Relaxed surfaces of AsSc4Te4 (I4/m)

Miller indices refer to the conventional cell with roughly a = 9.1 Å, c = 5.9 Å. A slab's termination, or an adsorbate's site, needn't be the most stable one. Unless it was free, the lattice is the bulk crystal's, which may come from another functional.

A (001) slab with H added as an adsorbate (3 As, 1 H, 12 Sc and 12 Te atoms), relaxed in r2SCAN with the first 18 atoms held:
28
Lattice="9.06 0 0 0 9.06 0 0 0 20.813" pbc="T T F"
As 0 0 6.014
Te 5.404 1.771 6.118
Te 1.771 3.656 6.118
Te 7.289 5.404 6.118
Te 3.656 7.289 6.118
Sc 2.513 0.872 6.357
Sc 8.188 2.513 6.357
Sc 0.872 6.547 6.357
Sc 6.547 8.188 6.357
Te 2.664 0.848 9.156
Sc 5.345 2.031 9.156
Te 8.212 2.664 9.156
Sc 2.031 3.715 9.156
As 4.53 4.53 9.156
Sc 7.029 5.345 9.156
Te 0.848 6.396 9.156
Sc 3.715 7.029 9.156
Te 6.396 8.212 9.156
Sc 8.184 2.496 11.975
Sc 0.845 6.558 11.976
Sc 6.506 8.184 11.975
Te 5.426 1.784 12.139
Te 1.739 3.69 12.136
Te 3.645 7.245 12.137
Te 7.27 5.399 12.169
Sc 2.526 0.874 12.292
As 8.993 9.038 12.319
H 2.79 0.997 14.07

A (001) slab with H added as an adsorbate (3 As, 1 H, 12 Sc and 12 Te atoms), relaxed in r2SCAN with the first 18 atoms held:
28
Lattice="9.06 0 0 0 9.06 0 0 0 20.813" pbc="T T F"
As 0 0 6.014
Te 5.404 1.771 6.118
Te 1.771 3.656 6.118
Te 7.289 5.404 6.118
Te 3.656 7.289 6.118
Sc 2.513 0.872 6.357
Sc 8.188 2.513 6.357
Sc 0.872 6.547 6.357
Sc 6.547 8.188 6.357
Te 2.664 0.848 9.156
Sc 5.345 2.031 9.156
Te 8.212 2.664 9.156
Sc 2.031 3.715 9.156
As 4.53 4.53 9.156
Sc 7.029 5.345 9.156
Te 0.848 6.396 9.156
Sc 3.715 7.029 9.156
Te 6.396 8.212 9.156
Sc 0.819 6.471 11.938
As 8.925 8.87 11.932
Te 1.937 3.801 12.019
Sc 6.444 8.116 11.951
Sc 2.245 0.932 12.127
Sc 8.382 2.41 12.131
Te 5.465 1.738 12.173
Te 7.255 5.323 12.2
Te 3.554 7.38 12.212
H 0.796 1.694 13.28

A (001) slab with N added as an adsorbate (3 As, 1 N, 12 Sc and 12 Te atoms), relaxed in r2SCAN with the first 18 atoms held:
28
Lattice="9.06 0 0 0 9.06 0 0 0 20.813" pbc="T T F"
As 0 0 6.014
Te 5.404 1.771 6.118
Te 1.771 3.656 6.118
Te 7.289 5.404 6.118
Te 3.656 7.289 6.118
Sc 2.513 0.872 6.357
Sc 8.188 2.513 6.357
Sc 0.872 6.547 6.357
Sc 6.547 8.188 6.357
Te 2.664 0.848 9.156
Sc 5.345 2.031 9.156
Te 8.212 2.664 9.156
Sc 2.031 3.715 9.156
As 4.53 4.53 9.156
Sc 7.029 5.345 9.156
Te 0.848 6.396 9.156
Sc 3.715 7.029 9.156
Te 6.396 8.212 9.156
Sc 2.729 0.948 11.977
Sc 8.213 2.705 11.962
Te 7.093 5.279 12.067
Sc 0.717 6.588 12.083
Sc 6.696 8.157 12.09
Te 5.502 1.743 12.2
Te 1.833 3.718 12.16
Te 3.617 7.297 12.159
As 0.265 0.472 12.721
N 8.488 7.859 12.844

A (001) slab with N added as an adsorbate (3 As, 1 N, 12 Sc and 12 Te atoms), relaxed in r2SCAN with the first 18 atoms held:
28
Lattice="9.06 0 0 0 9.06 0 0 0 20.813" pbc="T T F"
As 0 0 6.014
Te 5.404 1.771 6.118
Te 1.771 3.656 6.118
Te 7.289 5.404 6.118
Te 3.656 7.289 6.118
Sc 2.513 0.872 6.357
Sc 8.188 2.513 6.357
Sc 0.872 6.547 6.357
Sc 6.547 8.188 6.357
Te 2.664 0.848 9.156
Sc 5.345 2.031 9.156
Te 8.212 2.664 9.156
Sc 2.031 3.715 9.156
As 4.53 4.53 9.156
Sc 7.029 5.345 9.156
Te 0.848 6.396 9.156
Sc 3.715 7.029 9.156
Te 6.396 8.212 9.156
Sc 0.782 6.544 11.954
Sc 6.414 8.081 11.967
Sc 2.272 0.958 12.086
Sc 8.279 2.411 12.093
Te 2.183 3.974 12.136
Te 5.347 1.671 12.158
Te 7.268 5.281 12.179
Te 3.552 7.296 12.174
As 8.855 8.86 12.232
N 1.049 2.348 12.805

A (001) slab (3 As, 12 Sc and 12 Te atoms), relaxed in r2SCAN with the first 18 atoms held:
27
Lattice="9.06 0 0 0 9.06 0 0 0 20.813" pbc="T T F"
As 0 0 6.014
Te 5.404 1.771 6.118
Te 1.771 3.656 6.118
Te 7.289 5.404 6.118
Te 3.656 7.289 6.118
Sc 2.513 0.872 6.357
Sc 8.188 2.513 6.357
Sc 0.872 6.547 6.357
Sc 6.547 8.188 6.357
Te 2.664 0.848 9.156
Sc 5.345 2.031 9.156
Te 8.212 2.664 9.156
Sc 2.031 3.715 9.156
As 4.53 4.53 9.156
Sc 7.029 5.345 9.156
Te 0.848 6.396 9.156
Sc 3.715 7.029 9.156
Te 6.396 8.212 9.156
Sc 2.529 0.879 11.959
Sc 8.202 2.519 11.957
Sc 0.887 6.557 11.958
Sc 6.562 8.195 11.957
Te 5.417 1.778 12.196
Te 1.786 3.663 12.193
Te 7.304 5.411 12.189
Te 3.672 7.294 12.195
As 0.017 0.007 12.307
